Relaxed surfaces of Ti4CO5 (C2/m)

Miller indices refer to the conventional cell with roughly a = 12.7 Å, b = 3.0 Å, c = 6.0 Å, beta = 104.5°. A slab's termination, or an adsorbate's site, needn't be the most stable one. Unless it was free, the lattice is the bulk crystal's, which may come from another functional.

A (100) slab (2 C, 10 O and 8 Ti atoms), relaxed in RPBE:
20
Lattice="3.0168 0 0 0 6.0756 0 0 0 25.0942" pbc="T T F"
O 1.508 4.254 7.399
O 1.508 1.672 7.464
Ti 0 2.963 7.495
Ti 1.508 4.595 9.384
Ti 1.508 1.431 9.479
C 0 3.02 9.47
O 0 6.056 9.453
O 1.508 1.674 11.517
Ti 0 3.155 11.538
O 1.508 4.343 11.451
O 0 0.032 13.643
Ti 1.508 1.22 13.556
O 0 2.7 13.577
C 1.508 1.354 15.624
Ti 0 2.944 15.615
O 1.508 4.395 15.641
Ti 0 5.856 15.71
Ti 1.508 1.411 17.599
O 0 2.703 17.631
O 0 0.121 17.695

A (100) slab with H added as an adsorbate (4 C, 1 H, 20 O and 16 Ti atoms), relaxed in RPBE with the first 26 atoms held:
41
Lattice="6.0336 0 0 0 6.0756 0 0 0 25.0942" pbc="T T F"
O 1.508 4.254 6.149
O 4.525 4.254 6.149
O 1.508 1.672 6.214
O 4.525 1.672 6.214
Ti 0 2.963 6.245
Ti 3.017 2.963 6.245
Ti 1.508 4.595 8.134
Ti 4.525 4.595 8.134
Ti 1.508 1.431 8.229
Ti 4.525 1.431 8.229
C 0 3.02 8.22
C 3.017 3.02 8.22
O 0 6.056 8.203
O 3.017 6.056 8.203
O 1.508 4.343 10.201
O 4.525 4.343 10.201
O 1.508 1.674 10.267
O 4.525 1.674 10.267
Ti 0 3.155 10.288
Ti 3.017 3.155 10.288
Ti 1.508 1.22 12.306
Ti 4.525 1.22 12.306
O 0 2.7 12.327
O 3.017 2.7 12.327
O 0 0.032 12.393
O 3.017 0.032 12.393
Ti 0 2.899 14.298
C 1.507 1.351 14.392
C 4.527 1.351 14.392
Ti 3.017 2.908 14.381
O 1.498 4.379 14.419
O 4.536 4.379 14.419
Ti 0 5.894 14.437
Ti 3.017 5.885 14.422
Ti 1.564 1.338 16.384
Ti 4.47 1.338 16.384
O 3.017 0.083 16.511
O 0 0.153 16.547
O 3.017 2.672 16.467
O 0 2.798 16.6
H 0 3.698 16.969

A (100) slab with H added as an adsorbate (4 C, 1 H, 20 O and 16 Ti atoms), relaxed in RPBE with the first 26 atoms held:
41
Lattice="6.0336 0 0 0 6.0756 0 0 0 25.0942" pbc="T T F"
O 1.508 4.254 6.149
O 4.525 4.254 6.149
O 1.508 1.672 6.214
O 4.525 1.672 6.214
Ti 0 2.963 6.245
Ti 3.017 2.963 6.245
Ti 1.508 4.595 8.134
Ti 4.525 4.595 8.134
Ti 1.508 1.431 8.229
Ti 4.525 1.431 8.229
C 0 3.02 8.22
C 3.017 3.02 8.22
O 0 6.056 8.203
O 3.017 6.056 8.203
O 1.508 4.343 10.201
O 4.525 4.343 10.201
O 1.508 1.674 10.267
O 4.525 1.674 10.267
Ti 0 3.155 10.288
Ti 3.017 3.155 10.288
Ti 1.508 1.22 12.306
Ti 4.525 1.22 12.306
O 0 2.7 12.327
O 3.017 2.7 12.327
O 0 0.032 12.393
O 3.017 0.032 12.393
C 1.508 1.356 14.388
C 4.526 1.359 14.373
Ti 3.126 2.849 14.375
Ti 5.925 2.849 14.375
O 4.524 4.393 14.394
Ti 3.129 5.948 14.456
Ti 5.922 5.948 14.456
O 1.507 4.4 14.704
H 1.508 4.356 15.687
Ti 1.508 1.401 16.38
Ti 4.525 1.399 16.375
O 0.028 2.708 16.417
O 2.988 2.708 16.417
O 0.029 0.108 16.482
O 2.988 0.108 16.481
